Relaxed structures from a DFT study of the reaction CHCHC* → CCHC* + H* on Rh(111) precovered with 4.0 CH3C per nm²

They can include metastable forms and reference structures, such as a clean host or a free molecule. Learned potentials proposed many of the starting structures, and made any amorphous part.

A slab (C8H12Rh64), relaxed in rev-vdW-DF2 with the first 32 atoms held:
84
Lattice="10.7803 0 0 -5.3901 9.336 0 0 0 22.5" pbc="T T F"
Rh 0 1.556 6
Rh 2.695 1.556 6
Rh 5.39 1.556 6
Rh 8.085 1.556 6
Rh -1.347 3.89 6
Rh 1.347 3.89 6
Rh 4.043 3.89 6
Rh 6.738 3.89 6
Rh -2.695 6.224 6
Rh 0 6.224 6
Rh 2.695 6.224 6
Rh 5.39 6.224 6
Rh -4.043 8.558 6
Rh -1.348 8.558 6
Rh 1.348 8.558 6
Rh 4.043 8.558 6
Rh 1.347 0.778 8.2
Rh 4.043 0.778 8.2
Rh 6.738 0.778 8.2
Rh 9.433 0.778 8.2
Rh 0 3.112 8.2
Rh 2.695 3.112 8.2
Rh 5.39 3.112 8.2
Rh 8.085 3.112 8.2
Rh -1.347 5.446 8.2
Rh 1.347 5.446 8.2
Rh 4.043 5.446 8.2
Rh 6.738 5.446 8.2
Rh -2.695 7.78 8.2
Rh 0 7.78 8.2
Rh 2.695 7.78 8.2
Rh 5.39 7.78 8.2
Rh 1.349 2.337 10.346
Rh -2.693 4.67 10.349
Rh 1.343 7.001 10.349
Rh 5.399 0 10.357
Rh 8.086 0.001 10.376
Rh 10.765 0.007 10.357
Rh -1.344 2.335 10.378
Rh 4.037 2.326 10.355
Rh 6.728 2.344 10.353
Rh -0.002 4.668 10.352
Rh 2.69 4.674 10.372
Rh 5.387 4.671 10.378
Rh -4.036 7.01 10.362
Rh -1.354 7 10.371
Rh 4.042 6.99 10.362
Rh -2.7 9.335 10.377
Rh 2.678 1.618 12.538
Rh 5.38 1.558 12.528
Rh 6.784 3.87 12.539
Rh 1.291 8.532 12.54
Rh 0.012 1.516 12.629
Rh 8.07 1.564 12.646
Rh -1.389 3.917 12.615
Rh 1.339 3.858 12.61
Rh 4.051 3.884 12.643
Rh -2.744 6.238 12.627
Rh 0.028 6.245 12.615
Rh 5.36 6.221 12.636
Rh 2.713 6.259 12.632
Rh -4.037 8.55 12.642
Rh -1.351 8.562 12.641
Rh 4.036 8.585 12.636
C -0.005 4.67 13.812
C 9.423 0.793 13.878
C 4.023 5.445 13.878
C -2.703 7.782 13.879
C -0.008 4.674 15.306
C 9.415 0.78 15.369
C 4.038 5.446 15.369
C -2.712 7.797 15.37
H 8.532 0.236 15.744
H 0.215 3.667 15.697
H -0.994 4.986 15.69
H 4.955 4.963 15.745
H 0.752 5.374 15.692
H -2.742 8.834 15.745
H 10.323 0.288 15.758
H 9.376 1.808 15.767
H 3.173 4.888 15.767
H 3.997 6.477 15.758
H -3.592 7.257 15.758
H -1.802 7.317 15.769
